Relaxed structures from a DFT study of gaseous CH2SiMe3; name: trimethylsilylmethyl radical

They can include metastable forms and fragments. An ion may have rearranged or come apart. Learned potentials proposed many of the starting structures.

The cation of the molecule with SMILES [CH2][Si](C)(C)C (4 C, 11 H and 1 Si atoms, charge +1, singlet), relaxed in ωB97X-D3(BJ):
16
pbc="F F F"
C -0.338 -1.003 1.178
Si 0.289 0.385 0.212
C 1.91 0.25 -0.624
C -0.743 1.877 -0.01
C -0.977 -1.508 -0.163
H 0.409 -1.701 1.573
H -1.094 -0.774 1.939
H 2.262 -0.791 -0.672
H 1.886 0.686 -1.634
H 2.645 0.826 -0.033
H -1.791 1.697 0.271
H -0.347 2.666 0.656
H -0.69 2.261 -1.04
H -2.073 -1.521 -0.119
H -0.588 -2.49 -0.462
H -0.76 -0.86 -1.069

The anion of the molecule with SMILES [CH2][Si](C)(C)C (4 C, 11 H and 1 Si atoms, charge -1, singlet), relaxed in ωB97X-D3(BJ):
16
pbc="F F F"
C 0.097 -0.588 1.978
Si 0.016 -0.081 0.281
C 1.74 0.047 -0.523
C -0.816 1.622 0.067
C -0.94 -1.144 -1.015
H 0.764 -1.407 2.289
H -0.763 -0.44 2.65
H 2.278 -0.911 -0.414
H 1.684 0.284 -1.601
H 2.341 0.824 -0.021
H -1.817 1.612 0.535
H -0.223 2.404 0.57
H -0.941 1.899 -0.995
H -1.997 -1.247 -0.71
H -0.511 -2.161 -1.056
H -0.913 -0.715 -2.035

The neutral form of the molecule with SMILES C=[Si](C)C (3 C, 8 H and 1 Si atoms, singlet), relaxed in ωB97X-D3(BJ):
12
pbc="F F F"
C -0.767 1.725 -0.529
Si -0.105 0.235 -0.072
C -1.137 -1.209 0.496
C 1.726 -0.116 -0.09
H -1.835 1.915 -0.513
H -0.154 2.557 -0.857
H -0.986 -2.075 -0.154
H -2.196 -0.948 0.487
H -0.862 -1.509 1.511
H 2.279 0.762 -0.43
H 1.956 -0.951 -0.757
H 2.081 -0.386 0.908

The cation of the molecule with SMILES C=[Si](C)C (3 C, 8 H and 1 Si atoms, charge +1, doublet), relaxed in ωB97X-D3(BJ):
12
pbc="F F F"
C -0.691 1.812 -0.207
Si -0.054 0.139 -0.016
C -1.092 -1.129 0.787
C 1.618 -0.255 -0.629
H -0.12 2.595 -0.699
H -1.669 2.106 0.162
H -1.536 -1.761 0.007
H -1.902 -0.69 1.373
H -0.485 -1.782 1.42
H 1.968 0.468 -1.368
H 1.651 -1.265 -1.049
H 2.313 -0.238 0.221

The anion of the molecule with SMILES C=[Si](C)C (3 C, 8 H and 1 Si atoms, charge -1, doublet), relaxed in ωB97X-D3(BJ):
12
pbc="F F F"
C -0.688 1.722 -0.39
Si -0.195 0.028 -0.67
C -1.121 -1.149 0.532
C 1.661 -0.212 -0.236
H -1.748 1.978 -0.333
H -0.083 2.538 -0.791
H -0.903 -2.2 0.315
H -2.204 -1.006 0.445
H -0.834 -0.94 1.572
H 2.276 0.504 -0.792
H 2.007 -1.22 -0.489
H 1.83 -0.043 0.837

The neutral form of the molecule with SMILES [CH][Si](C)(C)C (4 C, 10 H and 1 Si atoms, triplet), relaxed in ωB97X-D3(BJ):
15
pbc="F F F"
C -0.624 -0.4 1.964
Si -0.064 -0.067 0.252
C -1.327 -0.733 -0.964
C 0.13 1.781 0
C 1.581 -0.916 -0.024
H -1.226 -0.275 2.865
H -2.308 -0.251 -0.825
H -1.461 -1.819 -0.845
H -0.998 -0.541 -1.999
H 0.872 2.202 0.698
H -0.824 2.309 0.157
H 0.47 1.992 -1.027
H 1.942 -0.733 -1.049
H 2.343 -0.542 0.678
H 1.495 -2.005 0.118

The cation of the molecule with SMILES [CH][Si](C)(C)C (4 C, 10 H and 1 Si atoms, charge +1, doublet), relaxed in ωB97X-D3(BJ):
15
pbc="F F F"
C -0.994 -0.77 0.529
Si 0.528 0.102 0.145
C -2.259 -0.719 -0.24
C 0.632 1.199 -1.312
C 1.983 -0.109 1.228
H -0.993 -1.406 1.425
H -3.082 -0.386 0.419
H -2.543 -1.741 -0.556
H -2.222 -0.069 -1.124
H 0.721 2.245 -0.97
H -0.241 1.119 -1.975
H 1.548 0.974 -1.885
H 2.785 -0.621 0.665
H 2.382 0.877 1.521
H 1.755 -0.694 2.129

The anion of the molecule with SMILES [CH][Si](C)(C)C (4 C, 10 H and 1 Si atoms, charge -1, doublet), relaxed in ωB97X-D3(BJ):
15
pbc="F F F"
C 0.479 -0.295 2.208
Si 0.126 -0.061 0.449
C -0.814 1.541 -0.023
C 1.718 0.032 -0.59
C -0.889 -1.441 -0.41
H -0.463 -0.356 2.804
H -0.28 2.427 0.36
H -1.824 1.541 0.423
H -0.92 1.65 -1.118
H 2.302 -0.895 -0.463
H 2.347 0.867 -0.236
H 1.515 0.176 -1.667
H -0.992 -1.261 -1.496
H -0.403 -2.421 -0.269
H -1.901 -1.505 0.026
